Relaxed structures: Ge/Si0.03125Ge0.96875 on Si0.75Ge0.25(001)

Each layer is strained to the substrate's lattice, and an alloy is one quasirandom cell.

A superlattice of the two layers (Ge94Si2), relaxed in r2SCAN:
96
Lattice="7.7584 0 0 0 7.7584 0 0 0 34.5897" pbc="T T T"
Ge 0 0 0.726
Ge 3.879 0 0.725
Ge 0 3.879 0.724
Ge 3.879 3.879 0.713
Ge 1.94 0 2.167
Ge 5.819 0 2.167
Ge 1.942 3.879 2.163
Ge 5.817 3.879 2.163
Ge 1.94 1.94 3.608
Ge 5.818 1.94 3.608
Ge 1.94 5.818 3.608
Ge 5.818 5.818 3.608
Ge 0 1.94 5.05
Ge 3.879 1.94 5.051
Ge 0 5.818 5.05
Ge 3.879 5.818 5.051
Ge 0 0 6.493
Ge 3.879 0 6.494
Ge 0 3.879 6.494
Ge 3.879 3.879 6.494
Ge 1.94 0 7.937
Ge 5.819 0 7.937
Ge 1.94 3.879 7.937
Ge 5.819 3.879 7.937
Ge 1.94 1.94 9.38
Ge 5.818 1.94 9.38
Ge 1.94 5.818 9.38
Ge 5.818 5.818 9.38
Ge 0 1.94 10.822
Ge 3.879 1.941 10.825
Ge 0 5.818 10.822
Ge 3.879 5.817 10.825
Ge 0 0 12.263
Ge 3.879 0 12.266
Ge 0 3.879 12.266
Ge 3.879 3.879 12.273
Ge 1.938 0 13.707
Ge 5.82 0 13.707
Ge 1.935 3.879 13.714
Ge 5.823 3.879 13.714
Ge 1.934 1.935 15.154
Ge 5.824 1.935 15.154
Ge 1.934 5.823 15.154
Ge 5.824 5.823 15.154
Ge 0 1.913 16.61
Ge 3.879 1.938 16.588
Ge 0 5.846 16.61
Ge 3.879 5.82 16.588
Si 0 0 18.027
Ge 3.879 0 18.029
Ge 0 3.879 18.028
Ge 3.879 3.879 18.027
Ge 1.91 0 19.443
Ge 5.848 0 19.443
Ge 1.94 3.879 19.469
Ge 5.819 3.879 19.468
Ge 1.936 1.934 20.901
Ge 5.822 1.934 20.901
Ge 1.936 5.824 20.901
Ge 5.822 5.824 20.901
Ge 0 1.939 22.348
Ge 3.879 1.936 22.343
Ge 0 5.819 22.348
Ge 3.879 5.823 22.343
Ge 0 0 23.789
Ge 3.879 0 23.79
Ge 0 3.879 23.789
Ge 3.879 3.879 23.79
Ge 1.939 0 25.231
Ge 5.819 0 25.231
Ge 1.935 3.879 25.236
Ge 5.823 3.879 25.236
Ge 1.934 1.936 26.677
Ge 5.824 1.936 26.677
Ge 1.934 5.822 26.677
Ge 5.824 5.822 26.677
Ge 0 1.912 28.135
Ge 3.879 1.939 28.11
Ge 0 5.846 28.135
Ge 3.879 5.819 28.11
Si 0 0 29.551
Ge 3.879 0 29.552
Ge 0 3.879 29.552
Ge 3.879 3.879 29.552
Ge 1.911 0 30.968
Ge 5.847 0 30.968
Ge 1.939 3.879 30.993
Ge 5.819 3.879 30.993
Ge 1.935 1.934 32.425
Ge 5.823 1.934 32.425
Ge 1.935 5.824 32.425
Ge 5.823 5.824 32.425
Ge 0 1.939 33.873
Ge 3.879 1.933 33.864
Ge 0 5.819 33.873
Ge 3.879 5.825 33.864
